Relaxed crystal structures

FePt2Zn (P4/mmm), relaxed in r2SCAN:
{"group": "P4/mmm", "cell": {"a": 4.02, "c": 3.494}, "sites": [["Fe", "1a", 0, 0, 0], ["Zn", "1c", 0.5, 0.5, 0], ["Pt", "2e", 0, 0.5, 0.5]]}

NaFe2Zn2As3 (P2/c), relaxed in r2SCAN:
{"group": "P2/c", "cell": {"a": 10.672, "b": 4.148, "c": 7.049, "beta": 102.73}, "sites": [["Na", "2e", 0, 0.2494, 0.25], ["Fe", "4g", 0.4277, 0.2793, 0.0676], ["Zn", "4g", 0.2413, 0.2447, 0.661], ["As", "2f", 0.5, 0.7843, 0.25], ["As", "4g", 0.1906, 0.2546, 0.98]]}

Mn4Fe2Zn (I4/mmm), relaxed in r2SCAN:
{"group": "I4/mmm", "cell": {"a": 2.663, "c": 26.386}, "sites": [["Zn", "2a", 0, 0, 0], ["Fe", "4e", 0, 0, 0.431], ["Mn", "4e", 0, 0, 0.1405], ["Mn", "4e", 0, 0, 0.2858]]}

Mn2FeZn (P4/nmm), relaxed in r2SCAN:
{"group": "P4/nmm", "origin": 2, "cell": {"a": 2.67, "c": 15.261}, "sites": [["Mn", "2c", 0.25, 0.25, 0.0659], ["Fe", "2c", 0.25, 0.25, 0.8119], ["Zn", "2c", 0.25, 0.25, 0.3094], ["Mn", "2c", 0.25, 0.25, 0.5642]]}

Mn2Fe2RhZn (P4/nmm), relaxed in r2SCAN:
{"group": "P4/nmm", "origin": 2, "cell": {"a": 3.039, "c": 17.093}, "sites": [["Mn", "2c", 0.25, 0.25, 0.0411], ["Fe", "2c", 0.25, 0.25, 0.8708], ["Fe", "2c", 0.25, 0.25, 0.1982], ["Zn", "2c", 0.25, 0.25, 0.7153], ["Rh", "2c", 0.25, 0.25, 0.3671], ["Mn", "2c", 0.25, 0.25, 0.5446]]}

Mn2Fe2PdZn (P4/nmm), relaxed in r2SCAN:
{"group": "P4/nmm", "origin": 2, "cell": {"a": 3.074, "c": 17.071}, "sites": [["Mn", "2c", 0.25, 0.25, 0.0404], ["Fe", "2c", 0.25, 0.25, 0.8711], ["Fe", "2c", 0.25, 0.25, 0.1963], ["Zn", "2c", 0.25, 0.25, 0.7178], ["Pd", "2c", 0.25, 0.25, 0.3668], ["Mn", "2c", 0.25, 0.25, 0.5431]]}

Mn2Fe2AuZn (P4/nmm), relaxed in r2SCAN:
{"group": "P4/nmm", "origin": 2, "cell": {"a": 3.134, "c": 17.048}, "sites": [["Mn", "2c", 0.25, 0.25, 0.0396], ["Fe", "2c", 0.25, 0.25, 0.8731], ["Fe", "2c", 0.25, 0.25, 0.194], ["Zn", "2c", 0.25, 0.25, 0.7227], ["Au", "2c", 0.25, 0.25, 0.3671], ["Mn", "2c", 0.25, 0.25, 0.5409]]}

Mn2Fe2PtZn (P4/nmm), relaxed in r2SCAN:
{"group": "P4/nmm", "origin": 2, "cell": {"a": 3.097, "c": 16.908}, "sites": [["Mn", "2c", 0.25, 0.25, 0.0406], ["Fe", "2c", 0.25, 0.25, 0.8703], ["Fe", "2c", 0.25, 0.25, 0.1972], ["Zn", "2c", 0.25, 0.25, 0.7167], ["Pt", "2c", 0.25, 0.25, 0.3691], ["Mn", "2c", 0.25, 0.25, 0.5422]]}

Mn2Fe2NiZn (P4/nmm), relaxed in r2SCAN:
{"group": "P4/nmm", "origin": 2, "cell": {"a": 3, "c": 16.708}, "sites": [["Mn", "2c", 0.25, 0.25, 0.0423], ["Fe", "2c", 0.25, 0.25, 0.8662], ["Fe", "2c", 0.25, 0.25, 0.2048], ["Zn", "2c", 0.25, 0.25, 0.7057], ["Ni", "2c", 0.25, 0.25, 0.3735], ["Mn", "2c", 0.25, 0.25, 0.5443]]}

Mn2Fe2PdZn (Cm), relaxed in r2SCAN:
{"group": "Cm", "cell": {"a": 8.838, "b": 3.448, "c": 5.563, "beta": 108.48}, "sites": [["Mn", "2a", 0, 0, 0], ["Mn", "2a", 0.3317, 0, 0.6762], ["Fe", "2a", 0.0097, 0, 0.5236], ["Fe", "2a", 0.6587, 0, 0.8175], ["Pd", "2a", 0.3309, 0, 0.1764], ["Zn", "2a", 0.6647, 0, 0.3394]]}
